Relaxed structures: Fm-3m CaF2(111) on Fm-3m BaO(100)

6 cells of CaF2(111) on 5 of BaO(100), with [10-1] along [011]; the film is strained by +1.7% and −2.2% in the plane and +0.4% along its normal. The learned potential PET-MAD placed the film on the substrate, for up to three pairs of terminations. DFT then relaxed up to 6 Å on each side of the interface, with the rest of the substrate held and the rest of the film rigid, and the same atoms of each slab alone.

The interface (35 Ba, 36 Ca, 72 F and 35 O atoms), relaxed in r2SCAN+rVV10:
178
Lattice="3.9007 0 0 0 19.5034 0 0 0 50.4" pbc="T T F"
Ba 3.9 -0.001 6.822
Ba 3.9 3.899 6.822
Ba 3.9 7.8 6.822
Ba 3.9 11.701 6.822
Ba 3.9 15.601 6.822
O 1.946 1.942 6.96
O 1.946 5.843 6.96
O 1.946 9.743 6.96
O 1.946 13.644 6.96
O 1.946 17.545 6.96
O 3.893 0.004 9.493
O 3.893 3.905 9.493
O 3.893 7.806 9.493
O 3.893 11.706 9.493
O 3.893 15.607 9.493
Ba 1.953 1.954 9.552
Ba 1.953 5.855 9.552
Ba 1.953 9.755 9.552
Ba 1.953 13.656 9.552
Ba 1.953 17.557 9.552
Ba 0 0 12.332
O 1.95 1.95 12.332
Ba 0 3.901 12.332
O 1.95 5.851 12.332
Ba 0 7.801 12.332
O 1.95 9.752 12.332
Ba 0 11.702 12.332
O 1.95 13.652 12.332
Ba 0 15.603 12.332
O 1.95 17.553 12.332
O 0 0 15.09
Ba 1.95 1.95 15.09
O 0 3.901 15.09
Ba 1.95 5.851 15.09
O 0 7.801 15.09
Ba 1.95 9.752 15.09
O 0 11.702 15.09
Ba 1.95 13.652 15.09
O 0 15.603 15.09
Ba 1.95 17.553 15.09
Ba 0 0 17.848
O 1.95 1.95 17.848
Ba 0 3.901 17.848
O 1.95 5.851 17.848
Ba 0 7.801 17.848
O 1.95 9.752 17.848
Ba 0 11.702 17.848
O 1.95 13.652 17.848
Ba 0 15.603 17.848
O 1.95 17.553 17.848
Ba 1.961 1.946 20.624
Ba 1.946 5.847 20.619
Ba 1.955 9.755 20.629
Ba 1.965 13.658 20.644
Ba 1.944 17.551 20.636
O 3.898 0.01 20.667
O 0.013 3.884 20.671
O 3.892 7.789 20.692
O 0.02 11.709 20.723
O 0 15.623 20.702
O 1.954 5.845 23.235
O 2.02 9.77 23.217
O 1.858 13.712 23.243
O 1.901 1.965 23.305
O 2.044 17.609 23.286
Ba 3.897 0.008 23.357
Ba 0.052 3.894 23.35
Ba 3.831 7.784 23.354
Ba 0.086 11.694 23.383
Ba 3.868 15.612 23.388
F 3.047 0.449 26.084
F 0.956 3.83 26.115
F 0.91 16.603 26.109
F 3.027 7.113 26.168
F 0.939 10.292 26.235
F 3.054 13.404 26.203
Ca 1.084 1.596 26.817
Ca 2.898 17.767 26.847
Ca 2.922 4.902 26.926
Ca 1.046 8.134 27.021
Ca 1.057 14.499 26.969
Ca 2.931 11.311 27.061
F 1.021 18.877 27.642
F 2.97 2.677 27.65
F 1.013 5.948 27.743
F 2.945 15.611 27.733
F 2.959 9.159 27.822
F 1.026 12.376 27.829
F 1.023 1.608 29.203
F 2.963 17.862 29.227
F 2.961 4.862 29.259
F 1.015 8.111 29.335
F 1.009 14.614 29.304
F 2.967 11.36 29.363
Ca 2.971 2.67 30.028
Ca 1.013 18.939 30.018
Ca 1.012 5.922 30.086
Ca 2.967 9.182 30.129
Ca 1.013 12.449 30.125
Ca 2.964 15.703 30.069
F 2.967 0.51 30.836
F 1.016 3.742 30.847
F 2.964 6.989 30.877
F 1.016 10.256 30.894
F 2.963 13.528 30.884
F 1.014 16.78 30.856
F 2.966 2.722 32.427
F 1.015 5.972 32.427
F 2.966 9.223 32.427
F 1.015 12.473 32.427
F 2.966 15.724 32.427
F 1.015 18.974 32.427
Ca 2.965 0.539 33.22
Ca 1.015 3.79 33.22
Ca 2.965 7.041 33.22
Ca 1.015 10.291 33.22
Ca 2.965 13.542 33.22
Ca 1.015 16.792 33.22
F 1.015 1.608 34.011
F 2.966 4.859 34.011
F 1.015 8.109 34.011
F 2.966 11.36 34.011
F 1.015 14.61 34.011
F 2.966 17.861 34.011
F 2.966 0.555 35.574
F 1.015 3.805 35.574
F 2.966 7.056 35.574
F 1.015 10.306 35.574
F 2.966 13.557 35.574
F 1.015 16.807 35.574
Ca 1.015 1.623 36.366
Ca 2.965 4.874 36.366
Ca 1.015 8.124 36.366
Ca 2.965 11.375 36.366
Ca 1.015 14.625 36.366
Ca 2.965 17.876 36.366
F 2.966 2.692 37.158
F 1.015 5.942 37.158
F 2.966 9.193 37.158
F 1.015 12.443 37.158
F 2.966 15.694 37.158
F 1.015 18.945 37.158
F 1.016 1.661 38.724
F 2.966 4.912 38.724
F 1.016 8.162 38.724
F 2.966 11.413 38.724
F 1.016 14.664 38.724
F 2.966 17.914 38.724
Ca 2.962 2.735 39.521
Ca 1.012 5.986 39.521
Ca 2.962 9.236 39.521
Ca 1.012 12.487 39.521
Ca 2.962 15.737 39.521
Ca 1.012 18.988 39.521
F 2.966 0.557 40.311
F 1.016 3.808 40.311
F 2.966 7.058 40.311
F 1.016 10.309 40.311
F 2.966 13.559 40.311
F 1.016 16.81 40.311
F 2.972 2.774 41.852
F 1.021 6.024 41.852
F 2.972 9.275 41.852
F 1.021 12.525 41.852
F 2.972 15.776 41.852
F 1.021 19.026 41.852
Ca 2.97 0.593 42.649
Ca 1.02 3.843 42.649
Ca 2.97 7.094 42.649
Ca 1.02 10.345 42.649
Ca 2.97 13.595 42.649
Ca 1.02 16.846 42.649
F 1.022 1.68 43.466
F 2.972 4.931 43.466
F 1.022 8.181 43.466
F 2.972 11.432 43.466
F 1.022 14.682 43.466
F 2.972 17.933 43.466

The strained slab of Fm-3m CaF2(111) alone (36 Ca and 72 F atoms), relaxed in r2SCAN+rVV10:
108
Lattice="3.9007 0 0 0 19.5034 0 0 0 30.72" pbc="T T F"
F 2.971 0.483 6.711
F 1.021 3.733 6.71
F 2.972 6.985 6.711
F 1.022 10.235 6.711
F 2.972 13.485 6.71
F 1.022 16.736 6.711
Ca 1.021 1.569 7.514
Ca 2.971 4.819 7.514
Ca 1.021 8.07 7.514
Ca 2.971 11.32 7.514
Ca 1.02 14.571 7.514
Ca 2.97 17.822 7.514
F 2.971 2.641 8.309
F 1.021 5.891 8.309
F 2.972 9.142 8.309
F 1.022 12.392 8.309
F 2.971 15.643 8.309
F 1.021 18.893 8.309
F 1.021 1.604 9.849
F 2.971 4.854 9.849
F 1.021 8.105 9.849
F 2.971 11.355 9.849
F 1.021 14.606 9.849
F 2.971 17.857 9.849
Ca 2.97 2.678 10.643
Ca 1.02 5.929 10.643
Ca 2.971 9.179 10.643
Ca 1.021 12.43 10.643
Ca 2.971 15.681 10.643
Ca 1.02 18.931 10.643
F 2.97 0.502 11.433
F 1.02 3.753 11.433
F 2.971 7.003 11.433
F 1.02 10.254 11.433
F 2.971 13.505 11.433
F 1.02 16.755 11.433
F 2.97 2.718 12.993
F 1.02 5.968 12.993
F 2.97 9.219 12.993
F 1.02 12.47 12.993
F 2.97 15.72 12.993
F 1.02 18.971 12.993
Ca 2.97 0.536 13.786
Ca 1.02 3.786 13.786
Ca 2.97 7.037 13.786
Ca 1.02 10.287 13.786
Ca 2.97 13.538 13.786
Ca 1.02 16.789 13.786
F 1.02 1.604 14.578
F 2.97 4.855 14.578
F 1.02 8.106 14.578
F 2.97 11.356 14.578
F 1.02 14.607 14.578
F 2.97 17.857 14.578
F 2.97 0.551 16.14
F 1.02 3.801 16.14
F 2.97 7.052 16.14
F 1.02 10.303 16.14
F 2.97 13.553 16.14
F 1.02 16.804 16.14
Ca 1.02 1.619 16.933
Ca 2.97 4.87 16.933
Ca 1.02 8.12 16.933
Ca 2.97 11.371 16.933
Ca 1.02 14.622 16.933
Ca 2.97 17.872 16.933
F 2.97 2.688 17.724
F 1.02 5.939 17.724
F 2.97 9.189 17.724
F 1.02 12.44 17.724
F 2.97 15.69 17.724
F 1.02 18.941 17.724
F 1.02 1.658 19.29
F 2.971 4.908 19.29
F 1.02 8.159 19.29
F 2.971 11.409 19.29
F 1.02 14.66 19.29
F 2.971 17.91 19.29
Ca 2.967 2.732 20.087
Ca 1.017 5.982 20.087
Ca 2.967 9.233 20.087
Ca 1.017 12.483 20.087
Ca 2.967 15.734 20.087
Ca 1.017 18.984 20.087
F 2.971 0.553 20.877
F 1.021 3.804 20.877
F 2.971 7.055 20.877
F 1.021 10.305 20.877
F 2.971 13.556 20.877
F 1.021 16.806 20.877
F 2.977 2.77 22.418
F 1.026 6.021 22.418
F 2.977 9.271 22.418
F 1.026 12.522 22.418
F 2.977 15.772 22.418
F 1.026 19.023 22.418
Ca 2.975 0.589 23.216
Ca 1.024 3.84 23.216
Ca 2.975 7.09 23.216
Ca 1.024 10.341 23.216
Ca 2.975 13.591 23.216
Ca 1.024 16.842 23.216
F 1.026 1.676 24.032
F 2.977 4.927 24.032
F 1.026 8.177 24.032
F 2.977 11.428 24.032
F 1.026 14.679 24.032
F 2.977 17.929 24.032
